Relaxed surfaces of Zr3Os3BP2 (P-62m)

Miller indices refer to the conventional cell with roughly a = 6.4 Å, c = 3.6 Å. A slab's termination, or an adsorbate's site, needn't be the most stable one. Unless it was free, the lattice is the bulk crystal's, which may come from another functional.

A (11-21) slab (5 B, 15 Os, 10 P and 15 Zr atoms), relaxed in PBEsol with the first 15 atoms held:
45
Lattice="7.3861 0 0 -1.0072 7.3171 0 0 0 25.901" pbc="T T F"
B 5.372 6.162 11.113
Os 0.551 0.632 11.176
P 4.476 2.311 12.317
P 1.679 4.75 12.317
Zr 3.033 0.073 12.553
Zr -0.341 3.014 12.553
Os 5.949 0.358 12.887
Os -0.456 5.942 12.887
Zr 4.247 4.872 13.049
B 0.783 0.899 13.521
Os 2.342 2.686 13.584
P 6.267 4.365 14.725
P 3.469 6.804 14.725
Zr 4.823 2.127 14.961
Zr 1.449 5.068 14.961
P 5.607 0.789 7.458
P 0.017 5.662 7.458
Zr 6.052 3.431 7.81
Zr 2.574 6.463 7.81
Zr 0.841 0.965 8.194
Os 3.596 2.082 8.355
Os 1.572 3.846 8.355
B 3.763 4.316 8.611
Os 5.267 6.042 8.81
P 2.718 0.331 9.931
P -0.042 2.738 9.931
Zr 5.312 0.999 10.163
Zr 0.266 5.398 10.163
Os 5.174 3.898 10.431
Os 3.156 5.657 10.431
Zr 2.493 2.86 10.692
Os 2.309 0.612 15.268
Os 0.292 2.371 15.268
Zr 6.006 6.889 15.522
B 2.425 2.782 15.83
Os 4.08 4.68 15.862
Os 3.844 2.375 17.43
Zr 6.345 3.718 17.416
Os 1.829 4.132 17.43
Zr 2.818 6.793 17.416
Zr 1.143 1.311 17.773
P 5.849 1.166 17.92
P 0.358 5.953 17.92
B 3.925 4.502 18.027
Os 5.435 6.234 17.957

A (10-11) slab (8 B, 24 Os, 16 P and 24 Zr atoms), relaxed in PBEsol:
72
Lattice="6.4288 0 0 0 13.2999 0 0 0 27.1787" pbc="T T F"
Zr 2.448 0.297 7.702
B 0.044 0.61 7.941
P 3.161 2.717 7.954
P 6.377 9.256 8.109
Os 0.815 2.401 8.687
Zr 5.259 11.555 8.727
Zr 1.981 5.001 8.76
Os 4.022 9.029 8.793
Os 4.849 1.131 9.141
Os 1.687 7.8 9.161
Zr 5.085 4.008 9.284
Zr 1.899 10.587 9.29
P 6.377 6.196 9.832
Os 3.97 6.6 9.843
Os 0.793 13.226 9.859
P 3.229 12.77 10.01
Zr 2.614 2.03 10.61
Zr 5.856 8.661 10.648
B 6.385 2.097 10.659
B 3.106 8.722 10.712
P 3.211 4.58 11.044
P 0.026 11.229 11.092
Os 3.996 10.758 11.233
Os 0.765 4.13 11.259
Zr 1.896 6.776 11.728
Zr 5.111 0.123 11.77
Os 4.891 3.04 12.078
Os 1.684 9.742 12.192
Zr 5.16 5.882 12.298
Zr 1.974 12.533 12.37
Os 0.762 1.904 12.755
Os 3.989 8.582 12.824
P 3.233 1.433 13.123
P 0.031 8.067 13.136
B 0.037 3.945 13.577
Zr 2.556 3.97 13.565
Zr 5.771 10.635 13.614
B 3.252 10.66 13.602
P 3.246 6.538 14.042
P 0.019 13.172 14.056
Os 0.774 6.023 14.355
Os 3.977 12.701 14.423
Zr 5.189 2.072 14.809
Zr 1.946 8.723 14.881
Os 4.898 4.863 14.987
Os 1.677 11.565 15.1
Zr 1.897 1.182 15.408
Zr 5.11 7.829 15.451
Os 0.782 3.847 15.946
Os 3.979 10.476 15.92
P 3.24 3.376 16.087
P 6.425 10.025 16.135
Zr 2.642 5.944 16.531
B 6.32 5.883 16.466
B 3.171 12.508 16.52
Zr 5.829 12.575 16.569
P 0.014 1.835 17.169
Os 4.007 1.379 17.32
Os 0.756 8.005 17.336
P 3.162 8.409 17.346
Zr 5.113 4.018 17.889
Zr 1.87 10.597 17.895
Os 1.635 0.174 18.038
Os 4.902 6.806 18.018
Os 0.808 5.576 18.385
Zr 5.195 9.604 18.419
Zr 2.044 3.05 18.452
Os 4.03 12.204 18.491
P 3.162 5.349 19.07
B 3.258 0.696 19.238
P 6.375 11.888 19.225
Zr 5.662 1.008 19.476

A (10-10) slab (3 B, 9 Os, 6 P and 9 Zr atoms), relaxed in PBEsol:
27
Lattice="3.6367 0 0 0 6.4288 0 0 0 30.6112" pbc="T T F"
Zr 0 4.448 7.657
P 1.818 0.041 7.773
Os 1.818 2.418 8.434
Zr 0 0.614 9.698
Os 1.818 4.763 9.728
B 0 3.168 9.76
Os 1.818 2.46 11.069
P 1.818 0.014 11.581
Zr 0 4.512 11.979
Zr 0 1.308 13.068
P 1.818 3.234 13.451
Os 1.818 5.681 13.985
B 0 0.003 15.306
Os 1.818 1.54 15.306
Zr 0 3.851 15.306
Os 1.818 5.681 16.626
P 1.818 3.234 17.161
Zr 0 1.308 17.543
Zr 0 4.512 18.632
P 1.818 0.014 19.031
Os 1.818 2.46 19.542
Zr 0 0.614 20.913
B 0 3.168 20.851
Os 1.818 4.763 20.883
Os 1.818 2.418 22.177
P 1.818 0.041 22.838
Zr 0 4.448 22.954

A (20-21) slab (10 B, 30 Os, 20 P and 30 Zr atoms), relaxed in PBEsol:
90
Lattice="6.4288 0 0 0 18.3192 0 0 0 26.0524" pbc="T T F"
Os 4.938 1.944 7.97
P 3.149 5.671 8.125
Zr 2.022 8.076 8.233
P 6.408 14.851 8.181
Zr 5.179 17.257 8.251
P 3.09 0.503 8.425
Zr 2.569 3.127 8.652
B 0.04 3.32 8.71
Zr 5.789 12.33 8.672
Os 0.788 0.987 8.804
Os 0.797 5.449 8.849
P 6.372 9.618 8.789
Os 3.982 10.145 8.829
B 3.301 12.432 8.816
Os 4.036 14.584 8.891
Zr 5.116 7.286 8.963
Zr 1.954 16.51 8.995
Os 4.859 4.505 9.713
Os 1.69 13.636 9.749
Zr 1.876 10.812 10.262
Zr 5.064 1.605 10.443
P 3.21 8.437 10.431
P 0.023 17.595 10.458
Os 0.751 3.588 10.836
Zr 2.578 5.847 10.796
B 6.391 5.904 10.794
Os 0.761 8.113 10.831
Zr 5.818 15.017 10.834
Os 4.015 12.749 10.864
B 3.217 15.08 10.862
Os 4.001 17.253 10.881
Zr 1.946 0.903 11.227
P 3.173 3.257 11.198
Zr 5.14 10.066 11.228
P 0.001 12.424 11.204
Os 4.89 7.254 11.863
Os 1.691 16.424 11.901
Zr 5.119 4.424 12.556
P 3.199 11.236 12.631
Zr 1.921 13.601 12.565
P 0.008 2.081 12.684
Os 0.752 6.396 12.884
B 6.402 8.65 13.004
Zr 2.586 8.656 13.004
Os 3.982 15.583 12.964
B 3.188 17.836 13.049
Zr 5.801 17.83 13.049
Os 0.768 10.903 13.088
Os 3.966 1.771 13.168
P 3.222 6.086 13.369
P 6.413 15.25 13.421
Zr 1.905 3.743 13.497
Zr 5.135 12.885 13.487
Os 1.675 0.913 14.189
Os 4.905 10.062 14.152
Zr 5.16 7.264 14.825
P 3.216 14.062 14.848
Zr 1.925 16.421 14.825
P 6.387 4.91 14.854
Os 3.975 0.054 15.221
Os 3.965 4.579 15.216
Os 0.787 9.233 15.172
B 0.003 11.406 15.19
Zr 2.604 11.47 15.218
Os 0.801 13.738 15.188
B 3.177 2.263 15.259
Zr 5.792 2.32 15.256
Zr 1.849 6.562 15.609
P 3.237 8.891 15.594
P 6.425 18.05 15.621
Zr 5.091 15.674 15.791
Os 1.645 3.662 16.339
Os 4.905 12.85 16.304
Zr 1.901 0.881 17.089
Zr 5.169 9.977 17.057
Os 4.011 2.718 17.203
Os 4.003 7.18 17.248
Os 0.821 11.903 17.162
B 0.087 14.054 17.237
Os 0.768 16.341 17.224
B 3.254 4.847 17.342
P 3.158 16.868 17.264
Zr 5.784 5.04 17.401
Zr 2.575 14.156 17.381
P 6.304 7.664 17.628
Zr 5.236 0.091 17.819
Zr 1.964 9.229 17.801
P 6.364 2.496 17.927
P 3.193 11.635 17.871
Os 1.723 6.223 18.083
